Relaxed structures from a DFT study of IrI adsorbed on Si-terminated IrSi(011) (axes b < a < c)

They can include metastable forms and reference structures, such as a clean host or a free molecule. Learned potentials proposed many of the starting structures, and made any amorphous part.

A slab (IIr49Si48), relaxed in rev-vdW-DF2 with the first 48 atoms held:
98
Lattice="13.176 0 0 -5.5698 11.9409 0 0 0 22.5" pbc="T T F"
Si 6.923 2.416 6
Si -0.296 2.818 6
Si 2.237 5.401 6
Si 8.194 5.803 6
Si -2.449 8.386 6
Si 3.507 8.788 6
Si 6.04 11.371 6
Si -1.179 11.774 6
Ir 0.398 0.6 6.788
Ir 4.62 2.107 6.788
Ir 8.888 3.585 6.788
Ir -0.066 5.092 6.788
Ir 4.201 6.571 6.788
Ir 8.423 8.078 6.788
Ir -0.485 9.556 6.788
Ir 3.737 11.063 6.788
Ir 6.696 0.194 7.05
Ir 10.963 1.672 7.05
Ir 2.009 3.179 7.05
Ir 6.277 4.657 7.05
Ir -2.677 6.164 7.05
Ir 1.59 7.643 7.05
Ir 5.812 9.15 7.05
Ir -3.096 10.628 7.05
Si 2.703 0.961 7.837
Si 8.66 1.364 7.837
Si 11.193 3.947 7.837
Si 3.973 4.349 7.837
Si 6.506 6.932 7.837
Si -0.713 7.334 7.837
Si 1.82 9.917 7.837
Si 7.777 10.319 7.837
Si 12.434 0.724 8.916
Si 5.215 1.126 8.916
Si 7.747 3.709 8.916
Si 0.528 4.111 8.916
Si 3.061 6.694 8.916
Si 9.018 7.096 8.916
Si -1.625 9.68 8.916
Si 4.331 10.082 8.916
Ir 10.131 0.415 9.704
Ir 1.222 1.894 9.704
Ir 5.444 3.401 9.704
Ir 9.712 4.879 9.704
Ir 0.758 6.386 9.704
Ir 5.025 7.864 9.704
Ir -3.929 9.371 9.704
Ir 0.339 10.849 9.704
Ir 7.53 1.498 9.921
Ir -1.374 2.981 9.919
Ir 2.863 4.519 9.943
Ir 7.12 5.973 9.918
Ir -1.847 7.477 9.913
Ir 2.411 8.928 9.922
Ir 6.645 10.462 9.916
Ir -2.26 11.935 9.92
Si 3.515 2.276 10.745
Si 9.508 2.652 10.748
Si -1.182 5.264 10.748
Si 4.849 5.649 10.761
Si 7.305 8.26 10.762
Si 0.126 8.619 10.764
Si 2.645 11.205 10.782
Si -4.549 11.607 10.756
Si 3.884 8.145 11.78
Si 0.12 2.156 11.884
Si 6.143 2.493 11.874
Si 8.613 5.142 11.864
Si 1.411 5.503 11.859
Si -3.213 8.502 11.886
Si -0.77 11.109 11.879
Si 5.264 11.496 11.869
Ir 6.869 0.298 12.598
Ir 10.992 1.881 12.606
Ir 2.161 3.276 12.588
Ir 6.284 4.842 12.588
Ir -2.518 6.289 12.598
Ir 5.95 9.298 12.571
Ir -3.077 10.816 12.617
Ir 1.623 7.82 12.726
Ir 4.208 1.352 12.805
Ir 8.377 2.91 12.806
Ir -0.487 4.35 12.809
Ir 3.597 5.838 12.763
Ir 8.006 7.323 12.802
Ir -0.975 8.868 12.835
Ir 7.497 11.859 12.811
Ir 3.334 10.38 12.944
Si 1.863 1.079 13.42
Si 4.409 3.638 13.41
Si 10.35 4.078 13.426
Si 8.195 9.607 13.43
Si 9.113 0.721 13.454
Si -0.277 6.617 13.477
Si 0.959 10.066 13.46
Si 5.925 6.815 13.797
Ir 4.066 8.011 14.163
I 4.108 9.836 16.004

A slab (IIr49Si48), relaxed in rev-vdW-DF2 with the first 48 atoms held:
98
Lattice="13.176 0 0 -5.5698 11.9409 0 0 0 22.5" pbc="T T F"
Si 6.923 2.416 6
Si -0.296 2.818 6
Si 2.237 5.401 6
Si 8.194 5.803 6
Si -2.449 8.386 6
Si 3.507 8.788 6
Si 6.04 11.371 6
Si -1.179 11.774 6
Ir 0.398 0.6 6.788
Ir 4.62 2.107 6.788
Ir 8.888 3.585 6.788
Ir -0.066 5.092 6.788
Ir 4.201 6.571 6.788
Ir 8.423 8.078 6.788
Ir -0.485 9.556 6.788
Ir 3.737 11.063 6.788
Ir 6.696 0.194 7.05
Ir 10.963 1.672 7.05
Ir 2.009 3.179 7.05
Ir 6.277 4.657 7.05
Ir -2.677 6.164 7.05
Ir 1.59 7.643 7.05
Ir 5.812 9.15 7.05
Ir -3.096 10.628 7.05
Si 2.703 0.961 7.837
Si 8.66 1.364 7.837
Si 11.193 3.947 7.837
Si 3.973 4.349 7.837
Si 6.506 6.932 7.837
Si -0.713 7.334 7.837
Si 1.82 9.917 7.837
Si 7.777 10.319 7.837
Si 12.434 0.724 8.916
Si 5.215 1.126 8.916
Si 7.747 3.709 8.916
Si 0.528 4.111 8.916
Si 3.061 6.694 8.916
Si 9.018 7.096 8.916
Si -1.625 9.68 8.916
Si 4.331 10.082 8.916
Ir 10.131 0.415 9.704
Ir 1.222 1.894 9.704
Ir 5.444 3.401 9.704
Ir 9.712 4.879 9.704
Ir 0.758 6.386 9.704
Ir 5.025 7.864 9.704
Ir -3.929 9.371 9.704
Ir 0.339 10.849 9.704
Ir 7.527 1.504 9.92
Ir -1.36 3.013 9.943
Ir 2.828 4.467 9.922
Ir 7.106 5.965 9.921
Ir -1.841 7.485 9.918
Ir 2.428 8.953 9.916
Ir 6.644 10.463 9.919
Ir -2.258 11.935 9.912
Si 9.508 2.655 10.746
Si 7.316 8.246 10.748
Si -4.544 11.603 10.749
Si 3.514 2.265 10.765
Si -1.175 5.29 10.761
Si 4.792 5.642 10.782
Si 0.153 8.62 10.762
Si 2.628 11.233 10.757
Si 1.498 5.472 11.781
Si 0.147 2.114 11.859
Si 6.15 2.508 11.879
Si 8.596 5.131 11.874
Si 3.95 8.139 11.87
Si -3.224 8.489 11.864
Si -0.749 11.132 11.886
Si 5.266 11.47 11.885
Ir 6.86 0.293 12.618
Ir 10.988 1.852 12.588
Ir 6.3 4.861 12.598
Ir -2.511 6.252 12.589
Ir 1.668 7.833 12.571
Ir 5.991 9.266 12.608
Ir -3.049 10.828 12.598
Ir 2.158 3.286 12.727
Ir 4.206 1.375 12.836
Ir 8.379 2.895 12.806
Ir -0.473 4.236 12.762
Ir 8.029 7.332 12.807
Ir -0.991 8.861 12.803
Ir 3.335 10.316 12.812
Ir 7.511 11.848 12.81
Ir 3.755 5.918 12.945
Si 9.123 0.654 13.42
Si 10.367 4.044 13.41
Si 8.254 9.613 13.426
Si 0.999 9.996 13.429
Si 1.87 1.055 13.477
Si 4.474 3.634 13.459
Si 5.734 7.072 13.455
Si -0.571 6.759 13.797
Ir 1.297 5.579 14.162
I 2.934 6.379 16.007

A slab (IIr49Si48), relaxed in rev-vdW-DF2 with the first 48 atoms held:
98
Lattice="13.176 0 0 -5.5698 11.9409 0 0 0 22.5" pbc="T T F"
Si 6.923 2.416 6
Si -0.296 2.818 6
Si 2.237 5.401 6
Si 8.194 5.803 6
Si -2.449 8.386 6
Si 3.507 8.788 6
Si 6.04 11.371 6
Si -1.179 11.774 6
Ir 0.398 0.6 6.788
Ir 4.62 2.107 6.788
Ir 8.888 3.585 6.788
Ir -0.066 5.092 6.788
Ir 4.201 6.571 6.788
Ir 8.423 8.078 6.788
Ir -0.485 9.556 6.788
Ir 3.737 11.063 6.788
Ir 6.696 0.194 7.05
Ir 10.963 1.672 7.05
Ir 2.009 3.179 7.05
Ir 6.277 4.657 7.05
Ir -2.677 6.164 7.05
Ir 1.59 7.643 7.05
Ir 5.812 9.15 7.05
Ir -3.096 10.628 7.05
Si 2.703 0.961 7.837
Si 8.66 1.364 7.837
Si 11.193 3.947 7.837
Si 3.973 4.349 7.837
Si 6.506 6.932 7.837
Si -0.713 7.334 7.837
Si 1.82 9.917 7.837
Si 7.777 10.319 7.837
Si 12.434 0.724 8.916
Si 5.215 1.126 8.916
Si 7.747 3.709 8.916
Si 0.528 4.111 8.916
Si 3.061 6.694 8.916
Si 9.018 7.096 8.916
Si -1.625 9.68 8.916
Si 4.331 10.082 8.916
Ir 10.131 0.415 9.704
Ir 1.222 1.894 9.704
Ir 5.444 3.401 9.704
Ir 9.712 4.879 9.704
Ir 0.758 6.386 9.704
Ir 5.025 7.864 9.704
Ir -3.929 9.371 9.704
Ir 0.339 10.849 9.704
Ir 7.529 1.506 9.917
Ir -1.376 2.98 9.92
Ir 2.845 4.484 9.921
Ir 7.116 5.967 9.919
Ir -1.822 7.505 9.944
Ir 2.434 8.959 9.918
Ir 6.643 10.462 9.913
Ir -2.275 11.914 9.922
Si -1.171 5.261 10.748
Si 4.822 5.638 10.749
Si 3.529 2.25 10.784
Si 9.511 2.652 10.757
Si 7.308 8.251 10.75
Si 0.163 8.635 10.761
Si 2.618 11.246 10.766
Si -4.56 11.605 10.766
Si -0.799 11.136 11.781
Si 0.117 2.159 11.88
Si 6.15 2.545 11.87
Si 8.612 5.147 11.885
Si 1.46 5.483 11.875
Si 3.93 8.133 11.864
Si -3.273 8.492 11.859
Si 5.28 11.493 11.886
Ir 6.837 0.348 12.579
Ir 10.986 1.865 12.619
Ir 2.186 3.289 12.601
Ir 6.309 4.872 12.609
Ir -2.523 6.266 12.591
Ir 1.602 7.833 12.589
Ir 5.976 9.28 12.601
Ir -3.06 10.81 12.726
Ir 8.383 2.908 12.812
Ir -0.474 4.342 12.809
Ir 3.694 5.901 12.808
Ir 8.006 7.34 12.812
Ir -1.086 8.828 12.763
Ir 3.324 10.313 12.806
Ir 7.518 11.859 12.838
Ir 4.221 1.429 12.946
Si 9.082 0.657 13.431
Si 10.355 4.069 13.42
Si -0.274 6.629 13.41
Si 5.666 7.069 13.427
Si 1.846 1.116 13.46
Si 4.429 3.712 13.455
Si 8.216 9.608 13.477
Si 1.243 9.802 13.802
Ir -0.616 10.999 14.163
I 4.983 0.878 16.009

A slab (IIr49Si48), relaxed in rev-vdW-DF2 with the first 48 atoms held:
98
Lattice="13.176 0 0 -5.5698 11.9409 0 0 0 22.5" pbc="T T F"
Si 6.923 2.416 6
Si -0.296 2.818 6
Si 2.237 5.401 6
Si 8.194 5.803 6
Si -2.449 8.386 6
Si 3.507 8.788 6
Si 6.04 11.371 6
Si -1.179 11.774 6
Ir 0.398 0.6 6.788
Ir 4.62 2.107 6.788
Ir 8.888 3.585 6.788
Ir -0.066 5.092 6.788
Ir 4.201 6.571 6.788
Ir 8.423 8.078 6.788
Ir -0.485 9.556 6.788
Ir 3.737 11.063 6.788
Ir 6.696 0.194 7.05
Ir 10.963 1.672 7.05
Ir 2.009 3.179 7.05
Ir 6.277 4.657 7.05
Ir -2.677 6.164 7.05
Ir 1.59 7.643 7.05
Ir 5.812 9.15 7.05
Ir -3.096 10.628 7.05
Si 2.703 0.961 7.837
Si 8.66 1.364 7.837
Si 11.193 3.947 7.837
Si 3.973 4.349 7.837
Si 6.506 6.932 7.837
Si -0.713 7.334 7.837
Si 1.82 9.917 7.837
Si 7.777 10.319 7.837
Si 12.434 0.724 8.916
Si 5.215 1.126 8.916
Si 7.747 3.709 8.916
Si 0.528 4.111 8.916
Si 3.061 6.694 8.916
Si 9.018 7.096 8.916
Si -1.625 9.68 8.916
Si 4.331 10.082 8.916
Ir 10.131 0.415 9.704
Ir 1.222 1.894 9.704
Ir 5.444 3.401 9.704
Ir 9.712 4.879 9.704
Ir 0.758 6.386 9.704
Ir 5.025 7.864 9.704
Ir -3.929 9.371 9.704
Ir 0.339 10.849 9.704
Ir 7.53 1.508 9.919
Ir -1.376 2.982 9.915
Ir 2.841 4.495 9.916
Ir 7.129 6.004 9.946
Ir -1.847 7.472 9.917
Ir 2.424 8.949 9.914
Ir 6.654 10.474 9.928
Ir -2.261 11.938 9.937
Si 3.508 2.285 10.748
Si 4.815 5.649 10.747
Si 9.514 2.643 10.757
Si -1.152 5.249 10.756
Si 7.307 8.285 10.784
Si 0.124 8.626 10.786
Si 2.634 11.229 10.753
Si -4.523 11.592 10.793
Si 8.617 5.092 11.845
Si -3.191 8.492 11.77
Si 0.136 2.196 11.88
Si 6.156 2.517 11.888
Si 1.476 5.522 11.889
Si 3.943 8.142 11.888
Si -0.743 11.118 11.886
Si 5.273 11.474 11.873
Ir 6.874 0.313 12.605
Ir 11.012 1.881 12.605
Ir 2.179 3.305 12.612
Ir 6.303 4.851 12.586
Ir -2.522 6.264 12.596
Ir 1.627 7.87 12.605
Ir 6.017 9.259 12.644
Ir -3.004 10.801 12.695
Ir 4.21 1.363 12.797
Ir 8.399 2.906 12.828
Ir -0.466 4.377 12.849
Ir 3.71 5.907 12.816
Ir 8.034 7.217 12.764
Ir 3.345 10.325 12.818
Ir 7.505 11.884 12.825
Ir -0.958 8.895 12.961
Si 9.137 0.664 13.431
Si 1.886 1.078 13.423
Si 4.436 3.649 13.41
Si 5.703 7.044 13.443
Si 10.381 4.051 13.455
Si -0.225 6.645 13.458
Si 1.023 10.059 13.468
Si 7.994 9.809 13.806
Ir -3.366 8.535 14.196
I 9.783 7.013 16.268

A slab (IIr49Si48), relaxed in rev-vdW-DF2 with the first 48 atoms held:
98
Lattice="13.176 0 0 -5.5698 11.9409 0 0 0 22.5" pbc="T T F"
Si 6.923 2.416 6
Si -0.296 2.818 6
Si 2.237 5.401 6
Si 8.194 5.803 6
Si -2.449 8.386 6
Si 3.507 8.788 6
Si 6.04 11.371 6
Si -1.179 11.774 6
Ir 0.398 0.6 6.788
Ir 4.62 2.107 6.788
Ir 8.888 3.585 6.788
Ir -0.066 5.092 6.788
Ir 4.201 6.571 6.788
Ir 8.423 8.078 6.788
Ir -0.485 9.556 6.788
Ir 3.737 11.063 6.788
Ir 6.696 0.194 7.05
Ir 10.963 1.672 7.05
Ir 2.009 3.179 7.05
Ir 6.277 4.657 7.05
Ir -2.677 6.164 7.05
Ir 1.59 7.643 7.05
Ir 5.812 9.15 7.05
Ir -3.096 10.628 7.05
Si 2.703 0.961 7.837
Si 8.66 1.364 7.837
Si 11.193 3.947 7.837
Si 3.973 4.349 7.837
Si 6.506 6.932 7.837
Si -0.713 7.334 7.837
Si 1.82 9.917 7.837
Si 7.777 10.319 7.837
Si 12.434 0.724 8.916
Si 5.215 1.126 8.916
Si 7.747 3.709 8.916
Si 0.528 4.111 8.916
Si 3.061 6.694 8.916
Si 9.018 7.096 8.916
Si -1.625 9.68 8.916
Si 4.331 10.082 8.916
Ir 10.131 0.415 9.704
Ir 1.222 1.894 9.704
Ir 5.444 3.401 9.704
Ir 9.712 4.879 9.704
Ir 0.758 6.386 9.704
Ir 5.025 7.864 9.704
Ir -3.929 9.371 9.704
Ir 0.339 10.849 9.704
Ir 7.527 1.502 9.914
Ir -1.375 2.985 9.919
Ir 2.87 4.521 9.947
Ir 7.122 5.981 9.928
Ir -1.844 7.477 9.915
Ir 2.424 8.949 9.918
Ir 6.647 10.461 9.938
Ir -2.256 11.938 9.917
Si 3.526 2.274 10.748
Si -4.54 11.609 10.749
Si 9.505 2.656 10.755
Si -1.185 5.262 10.758
Si 4.862 5.647 10.785
Si 7.29 8.265 10.794
Si 0.116 8.638 10.757
Si 2.637 11.223 10.787
Si 1.415 5.487 11.845
Si 3.92 8.165 11.771
Si 0.122 2.168 11.888
Si 6.155 2.541 11.888
Si 8.613 5.155 11.874
Si -3.193 8.518 11.88
Si -0.745 11.139 11.89
Si 5.263 11.493 11.886
Ir 6.888 0.327 12.606
Ir 10.997 1.888 12.607
Ir 2.176 3.288 12.587
Ir 6.291 4.893 12.645
Ir -2.507 6.301 12.607
Ir 1.617 7.828 12.597
Ir -3.052 10.838 12.614
Ir 5.932 9.31 12.697
Ir 4.229 1.385 12.817
Ir 8.386 2.922 12.82
Ir -0.473 4.366 12.829
Ir 3.587 5.856 12.764
Ir 8.041 7.351 12.827
Ir 7.505 11.858 12.798
Ir -0.962 8.895 12.851
Ir 3.34 10.358 12.963
Si 1.875 1.089 13.411
Si 4.417 3.672 13.443
Si 10.359 4.088 13.432
Si 8.23 9.631 13.424
Si 9.128 0.705 13.468
Si -0.273 6.646 13.457
Si 0.992 10.072 13.459
Si 5.952 6.918 13.805
Ir 4.03 8.023 14.198
I 2.658 7.337 16.262
